Crystal record: Cs2Au4AsP (Amm2)

Cs2Au4AsP was built from CsAu2P (Cmcm; itself a constructed crystal) by replacing 50% of the P by As in an ordered pattern.

HSE06: hybrid DFT (VASP), gave the structure
r2SCAN: meta-GGA DFT (VASP), relaxed for itself
MACE-MPA-0+D3(BJ): machine-learned potential, relaxed for itself
TPSS: meta-GGA DFT (VASP), relaxed for itself

Computing times, on virtual CPUs of a shared AMD EPYC server
Method | k-points | One run
HSE06 (VASP) | 4×4×2 | 7.1 min on 16 CPUs
r2SCAN (VASP) | 6×6×4 | 3.6 min on 2 CPUs
TPSS (VASP) | 6×6×4 | 3 min on 4 CPUs
PBEsol0 (VASP) | 4×4×2 | 3.8 min on 16 CPUs
MACE-MPA-0+D3(BJ) | n/a | under 1 s on 1 CPU
One run is the wall time to compute the 8-atom cell from scratch, at fixed geometry with those k-points, plus any analysis of its bands, orbitals and charges, which differs between methods. Semilocal runs correct the energies, forces and stresses of HSE06 (VASP) for a coarse k-mesh, and a single run's time leaves them out.

The formation energy's elemental references include orthorhombic P. The HSE06 k-mesh is coarse, which can put its gap about 0.05 eV off.

Orthorhombic, Amm2 (No. 38), with a = 7.708 Å, b = 4.677 Å, c = 14.861 Å
As 2b (1/2, 0, 0.0962)
P 2a (0, 0, 0.9010)
Cs 2b (1/2, 0, 0.3555), 2a (0, 0, 0.6476)
Au 4c (0.243, 0, 0.9968), 2b (1/2, 0, 0.6390), 2a (0, 0, 0.3671)

Band gap (eV): HSE06 gives 1.65, r2SCAN gives 1.15, TPSS gives 1.00
Formation energy (eV/atom): HSE06 gives −0.455, r2SCAN gives −0.481, MACE-MPA-0+D3(BJ) gives −0.283, TPSS gives −0.287
Volume per atom (Å³): HSE06 gives 33.48, r2SCAN gives 32.55, MACE-MPA-0+D3(BJ) gives 32.40, TPSS gives 33.77
Bulk modulus (GPa): MACE-MPA-0+D3(BJ) gives 24
Harmonic-mean electron mass (m_e): r2SCAN gives 0.207

In HSE06 the gap is indirect. The hybrid PBEsol0 in the program VASP disagrees on the band gap, giving 2.26 eV.

At 0 K, PBEsol in the program VASP finds a vibration that is very soft or unstable. Its HSE06 energy of mixing from CsAu2P and CsAu2As in the Cmcm structure is +3 meV/atom.